Relaxed point defects in ZnBeS2 (I-42d)

Each is one defect in a periodic cell, named by the atoms that it adds and removes. Nearby atoms may have rearranged, and its site needn't be the most stable one. Unless it was free, the lattice is the bulk crystal's, which may come from another functional.

One S vacancy (Be12S23Zn12, charge +2), loosely relaxed in r2SCAN:
47
Lattice="2.5761 -7.7282 -5.0639 2.5761 7.7282 -5.0639 7.7282 -2.5761 5.0639" pbc="T T T"
Zn 5.163 -2.586 -7.65
Be 7.997 -0.331 -7.265
Zn 4.846 2.851 -7.3
S 3.853 -4.028 -6.336
S 6.432 -1.158 -6.315
S 3.879 1.078 -6.341
Be 5.432 -4.829 -5.386
Zn 2.585 -2.519 -5.083
Zn 7.755 -2.617 -5.011
Be 5.175 0.005 -5.039
Be 10.302 -0.007 -5.033
Zn 7.714 2.575 -5.034
Be 5.141 5.15 -5.035
S 6.239 -3.907 -3.774
S 11.392 -3.89 -3.787
S 4.036 -1.273 -3.809
S 9.192 -1.286 -3.796
S 6.28 1.283 -3.802
S 4.043 3.852 -3.809
Be 5.138 -2.541 -2.554
Zn 2.572 0.021 -2.563
Be 5.187 2.575 -2.559
Zn 7.759 -5.185 -2.545
Be 10.279 -2.574 -2.545
Zn 7.727 -0.002 -2.529
S 9.019 -8.809 -1.268
S 3.882 -3.67 -1.256
S 8.998 -3.686 -1.293
S 1.31 -1.456 -1.275
S 6.429 -1.462 -1.279
S 3.882 1.459 -1.291
S 9.03 1.461 -1.278
S 6.446 3.7 -1.271
S 6.443 -6.605 -1.243
Zn 9.991 4.883 -0.298
Be 7.715 -2.577 -0.026
Zn 5.187 0.008 -0.003
Zn 10.288 -0.016 0.004
Be 7.714 2.54 -0.02
S 8.841 -6.398 1.228
S 8.84 -1.299 1.248
S 6.601 -3.847 1.255
S 3.666 -1.24 1.256
S 6.623 1.272 1.258
Be 7.704 -5.138 2.503
Zn 5.142 -2.569 2.504
Be 7.752 -0.016 2.491

One S vacancy (Be12S23Zn12, charge -2), relaxed in r2SCAN:
47
Lattice="2.5761 -7.7282 -5.0639 2.5761 7.7282 -5.0639 7.7282 -2.5761 5.0639" pbc="T T T"
Zn 5.887 0.016 -9.294
Zn 5.12 -2.503 -7.692
Be 7.541 -0.221 -7.676
S 3.814 -3.912 -6.434
S 3.931 1.105 -6.413
S 6.41 -1.222 -6.235
Zn 2.627 2.504 -5.153
Be 5.084 -0.012 -5.087
Zn 7.67 2.572 -5.104
Be 4.938 -4.931 -5.007
Zn 7.771 -2.599 -5.001
S 11.389 -3.803 -3.863
S 6.261 -3.823 -3.781
S 3.977 -1.27 -3.772
S 9.195 -1.255 -3.797
S 6.216 1.282 -3.776
S 4.014 3.849 -3.822
Zn 3.297 -5.202 -3.407
Zn 7.654 -5.18 -2.516
Be 5.12 -2.567 -2.506
Be 10.335 -2.571 -2.536
Zn 2.5 0.007 -2.485
Zn 7.716 0.007 -2.539
Be 5.078 2.575 -2.503
S 6.298 -6.671 -1.357
S 3.836 -3.757 -1.361
S 8.958 -3.67 -1.291
S 9.008 1.456 -1.265
S 6.422 3.677 -1.27
S 9.079 -8.832 -1.203
S 1.272 -1.446 -1.202
S 6.397 -1.424 -1.244
S 3.72 1.519 -1.178
Be 7.729 -7.702 -0.067
Be 2.59 -2.637 -0.076
Zn 10.229 -5.136 0.011
Be 7.693 -2.576 0.004
Zn 5.064 0.029 0.02
Be 7.725 2.592 0.009
S 8.813 -6.455 1.248
S 8.823 -1.272 1.244
S 6.595 -3.89 1.259
S 3.711 -1.384 1.273
S 6.565 1.3 1.256
Be 7.761 -5.16 2.538
Be 7.669 0.003 2.543
Zn 5.24 -2.554 2.617

One S vacancy (Be12S23Zn12, charge -4), loosely relaxed in r2SCAN:
47
Lattice="2.5761 -7.7282 -5.0639 2.5761 7.7282 -5.0639 7.7282 -2.5761 5.0639" pbc="T T T"
Zn 5.444 -0.024 -9.795
Zn 5.166 -2.617 -7.549
S 6.398 -1.097 -6.373
S 3.893 1.11 -6.36
S 3.882 -4.117 -6.259
Zn 7.742 -2.486 -5.159
Be 5.149 -0.055 -5.111
Zn 2.594 2.514 -5.099
Zn 2.623 -2.622 -5.022
Be 5.245 -5.185 -4.844
S 11.368 -3.991 -3.794
S 6.391 -3.76 -3.778
S 4.054 -1.29 -3.762
S 9.24 -1.301 -3.811
S 6.332 1.262 -3.85
S 4.034 3.821 -3.849
Be 4.354 -6.726 -3.587
Zn 2.96 -5.282 -2.861
Be 5.212 2.558 -2.615
Zn 7.77 -5.136 -2.466
Be 10.364 -2.618 -2.539
Be 5.241 -2.549 -2.456
Zn 7.706 -0.083 -2.509
Zn 2.577 -0.006 -2.475
S 3.91 1.528 -1.425
S 3.929 -3.716 -1.287
S 1.332 -1.566 -1.314
S 9.008 1.419 -1.276
S 6.469 3.663 -1.277
S 9.091 -8.927 -1.215
S 6.532 -6.613 -1.238
S 9.09 -3.688 -1.219
S 6.456 -1.447 -1.2
Zn 5.232 -5.172 -0.061
Be 7.8 -7.736 -0.03
Be 2.651 -2.643 -0.048
Be 7.732 -2.567 -0.028
Be 7.642 2.479 0.045
Zn 3.842 0.592 0.754
S 8.913 -6.516 1.29
S 6.707 -3.926 1.262
S 3.741 -1.572 1.283
S 8.84 -1.294 1.273
S 6.488 1.206 1.263
Be 7.805 -5.231 2.517
Zn 5.277 -2.612 2.526
Be 7.667 -0.02 2.555

One S vacancy (Be12S23Zn12, charge -3, atomic moments summing to 0.6 μB), loosely relaxed in r2SCAN:
47
Lattice="2.5761 -7.7282 -5.0639 2.5761 7.7282 -5.0639 7.7282 -2.5761 5.0639" pbc="T T T"
Zn 5.168 -2.616 -7.54
S 6.396 -1.088 -6.377
S 3.892 -4.133 -6.256
S 3.856 1.089 -6.318
Zn 7.74 -2.475 -5.16
Be 5.153 -0.07 -5.088
Be 5.392 -5.243 -5.029
Zn 2.617 -2.644 -5.01
Zn 2.762 -7.563 -4.727
S 11.401 -3.943 -3.789
S 6.381 -3.791 -3.821
S 4.049 -1.312 -3.763
S 9.225 -1.296 -3.799
S 6.333 1.254 -3.845
S 4.04 3.836 -3.848
Be 4.538 -6.77 -3.545
Zn 2.823 -5.51 -2.755
Be 5.229 2.576 -2.636
Zn 7.759 -5.106 -2.452
Be 5.222 -2.59 -2.487
Be 10.335 -2.623 -2.529
Zn 7.689 -0.092 -2.484
Zn 2.569 -0.028 -2.506
Be 10.37 2.525 -2.509
S 3.947 1.495 -1.457
S 3.887 -3.791 -1.352
S 9.003 1.427 -1.267
S 6.466 3.685 -1.285
S 9.064 -8.9 -1.216
S 6.516 -6.607 -1.248
S 9.086 -3.702 -1.207
S 1.293 -1.478 -1.241
S 6.433 -1.489 -1.211
Zn 5.219 -5.175 -0.054
Be 2.633 -2.646 -0.087
Be 7.775 -7.71 -0.004
Be 7.717 -2.58 -0.023
Zn 10.303 -0.035 -0.002
Be 7.666 2.522 0.021
Zn 4.111 0.623 0.741
S 3.693 -1.524 1.241
S 8.933 -6.534 1.332
S 6.682 -3.923 1.273
S 8.829 -1.299 1.276
S 6.511 1.245 1.273
Zn 5.23 -2.589 2.506
Be 7.686 -0.019 2.557

One S vacancy (Be12S23Zn12, charge -1, atomic moments summing to 0.5 μB), relaxed in r2SCAN:
47
Lattice="2.5761 -7.7282 -5.0639 2.5761 7.7282 -5.0639 7.7282 -2.5761 5.0639" pbc="T T T"
Zn 5.109 -2.558 -7.652
Be 7.613 -0.18 -7.634
S 3.803 -3.964 -6.372
S 3.952 1.145 -6.441
S 6.402 -1.185 -6.287
Zn 2.628 2.528 -5.153
Be 5.098 0.015 -5.096
Zn 7.683 2.578 -5.1
Be 4.991 -4.993 -5.03
Zn 7.734 -2.604 -5.03
Zn 3.128 -7.563 -4.464
S 6.228 -3.853 -3.78
S 11.438 -3.811 -3.838
S 3.988 -1.259 -3.794
S 9.18 -1.275 -3.81
S 6.23 1.29 -3.784
S 4.015 3.846 -3.812
Zn 3.089 -5.324 -3.16
Zn 7.68 -5.177 -2.525
Be 5.113 -2.561 -2.519
Be 10.342 -2.563 -2.546
Zn 2.52 0.003 -2.493
Zn 7.719 0.005 -2.542
Be 5.097 2.577 -2.506
S 3.83 -3.76 -1.37
S 6.331 -6.665 -1.343
S 8.975 -3.662 -1.303
S 6.399 -1.431 -1.252
S 9.014 1.462 -1.273
S 6.429 3.679 -1.261
S 9.097 -8.869 -1.189
S 1.27 -1.422 -1.185
S 3.743 1.506 -1.185
Be 2.572 -2.633 -0.063
Be 7.74 -7.73 -0.046
Zn 10.226 -5.119 0.009
Be 7.704 -2.57 -0.004
Zn 5.088 0.029 0.02
Be 7.749 2.594 0.007
S 8.843 -1.275 1.24
S 8.845 -6.465 1.26
S 6.598 -3.88 1.255
S 3.688 -1.351 1.262
S 6.59 1.297 1.262
Be 7.751 -5.148 2.549
Be 7.687 -0.018 2.543
Zn 5.217 -2.558 2.608

One S vacancy (Be12S23Zn12, charge +1, atomic moments summing to 0.4 μB), relaxed in r2SCAN:
47
Lattice="2.5761 -7.7282 -5.0639 2.5761 7.7282 -5.0639 7.7282 -2.5761 5.0639" pbc="T T T"
Zn 5.146 0.089 -10.042
Zn 5.127 2.499 -7.677
Zn 5.149 -2.573 -7.645
Be 7.914 -0.272 -7.358
S 3.834 -4.014 -6.349
S 6.424 -1.152 -6.31
S 3.872 1.093 -6.345
Be 5.335 -4.898 -5.325
Be 5.142 0.006 -5.051
Zn 7.699 2.588 -5.059
Be 5.122 5.132 -5.092
Zn 7.751 -2.606 -5.027
Be 10.308 0.01 -5.048
S 6.231 -3.9 -3.793
S 11.418 -3.85 -3.799
S 4.026 -1.278 -3.796
S 9.19 -1.286 -3.796
S 6.269 1.281 -3.799
S 4.037 3.858 -3.808
Zn 2.541 0.002 -2.554
Be 5.167 2.578 -2.556
Zn 7.736 -5.174 -2.544
Be 5.112 -2.58 -2.537
Be 10.292 -2.586 -2.532
Zn 7.724 -0.005 -2.526
S 9.023 -8.823 -1.257
S 6.422 -6.613 -1.266
S 3.826 -3.74 -1.322
S 8.992 -3.694 -1.283
S 6.411 -1.471 -1.276
S 3.854 1.459 -1.287
S 9.019 1.467 -1.276
S 6.44 3.692 -1.269
S 1.265 -1.395 -1.21
Zn 10.288 -5.117 0.01
Be 7.708 -2.58 -0.017
Zn 5.165 0.012 -0.005
Zn 10.309 -0.001 -0.019
Be 7.738 2.574 -0.017
S 3.669 -1.272 1.243
S 8.835 -1.286 1.24
S 8.845 -6.425 1.266
S 6.6 -3.863 1.258
S 6.616 1.292 1.255
Zn 5.162 -2.577 2.532
Be 7.723 -0.015 2.501
Be 7.721 -5.123 2.55

One S vacancy (Be32S63Zn32), relaxed in r2SCAN:
127
Lattice="0 -10.3043 -10.1278 -10.3043 0 -10.1278 10.3043 0 -10.1278" pbc="T T T"
S -1.247 -9.188 -26.627
Zn -2.537 -7.747 -25.37
Be -0.032 -10.286 -25.316
Zn 2.523 -7.703 -25.339
S -4.031 -9.007 -24.069
S 1.105 -9.019 -24.05
S -1.108 -6.45 -24.065
Zn 2.573 -10.301 -22.79
Be -0.004 -7.728 -22.786
Be 5.142 -7.727 -22.788
S -6.46 -8.842 -21.528
S -1.298 -8.845 -21.525
S 3.857 -8.841 -21.52
S -3.855 -6.607 -21.532
S 1.285 -6.61 -21.524
S -1.28 -3.675 -21.516
Zn -5.152 -10.29 -20.253
Zn 5.164 -10.298 -20.26
Be -2.573 -7.722 -20.259
Be 2.57 -7.725 -20.254
Zn -5.13 -5.14 -20.262
Zn 0 -5.147 -20.262
Be 2.533 -2.55 -20.262
Be -2.544 -2.537 -20.245
Zn -10.065 -9.922 -19.886
S -3.686 -9.02 -18.992
S 1.458 -9.018 -18.991
S 6.623 -9.019 -18.992
S -6.636 -6.464 -19.003
S -1.469 -6.432 -18.992
S 3.688 -6.435 -18.993
S 1.46 -3.864 -18.988
S -3.685 -3.848 -18.987
S -1.424 -1.231 -19.007
Zn -10.063 -8.104 -18.11
Zn -0.034 -2.578 -17.767
Zn -5.152 -7.742 -17.742
Zn -0.003 -7.725 -17.732
Zn 5.163 -7.731 -17.738
Be 2.573 -5.154 -17.727
Be -2.586 -5.149 -17.721
Be -2.559 -0.013 -17.714
Be 2.7 -0.201 -17.525
S -9.07 -6.379 -16.582
S -6.453 -9.188 -16.454
S -1.289 -9.188 -16.46
S 3.866 -9.19 -16.463
S -3.888 -6.272 -16.464
S 1.282 -6.262 -16.459
S 6.449 -6.273 -16.464
S -6.467 -4.059 -16.468
S -1.296 -4.034 -16.461
S 3.875 -4.041 -16.465
S -3.881 -1.116 -16.455
S 1.265 -1.143 -16.437
Be 0 -10.303 -15.191
Zn -2.591 -7.733 -15.198
Zn 2.573 -7.733 -15.203
Be -10.292 -5.202 -15.238
Be -5.178 -5.157 -15.191
Be -0.014 -5.155 -15.197
Be 5.17 -5.158 -15.197
Zn -2.598 -2.58 -15.196
Zn 2.589 -2.601 -15.181
Be 5.167 -0.009 -15.171
S -4.034 -9.019 -13.914
S 1.109 -9.01 -13.93
S -6.292 -6.45 -13.934
S -1.128 -6.441 -13.931
S 4.04 -6.442 -13.934
S -9.204 -3.863 -13.925
S -4.064 -3.862 -13.927
S 1.1 -3.859 -13.931
S 6.272 -3.861 -13.928
S -6.29 -1.286 -13.921
S -1.128 -1.293 -13.927
S 4.039 -1.295 -13.923
Be -0.029 -7.743 -12.664
Be 5.168 -7.72 -12.677
Zn -2.599 -5.157 -12.667
Zn -7.74 -5.142 -12.667
Zn 2.59 -5.128 -12.691
Zn 7.755 -5.139 -12.673
Be -5.175 -2.571 -12.657
Be -0.013 -2.572 -12.654
Be 5.169 -2.572 -12.651
Zn -2.59 -0.001 -12.668
Zn -2.533 -10.285 -12.627
Be -10.289 -2.523 -12.608
S -1.252 -8.841 -11.36
S -3.875 -6.616 -11.395
S 1.271 -6.581 -11.422
S -6.469 -3.671 -11.388
S -1.306 -3.693 -11.4
S 3.868 -3.691 -11.391
S -3.882 -1.455 -11.388
S 1.286 -1.463 -11.396
S 6.457 -1.455 -11.395
S -9.062 -1.343 -11.274
Be 2.679 -7.541 -10.313
Be -2.555 -7.715 -10.131
Zn -0.04 -5.152 -10.104
Zn -5.166 -5.145 -10.144
Be -2.585 -2.579 -10.128
Be 2.574 -2.573 -10.124
Zn -0.004 0 -10.132
S -3.687 -3.878 -8.867
S 1.457 -3.871 -8.873
S -6.63 -1.266 -8.852
S -1.468 -1.289 -8.863
S 3.688 -1.282 -8.866
S -1.424 -6.49 -8.844
Be -2.546 -5.187 -7.608
Be 2.53 -5.178 -7.593
Zn -5.127 -2.589 -7.594
Zn 0.001 -2.581 -7.604
Zn 5.134 -2.579 -7.592
Be -2.571 -0.005 -7.59
Be 2.572 -0.001 -7.594
S -1.275 -4.051 -6.339
S -3.859 -1.118 -6.322
S 1.281 -1.118 -6.332
Zn -2.548 -2.586 -5.059
Zn 2.561 -2.59 -5.067
Be 5.143 0.001 -5.058
S -1.102 -1.282 -3.789
Zn 2.531 -0.023 -2.526
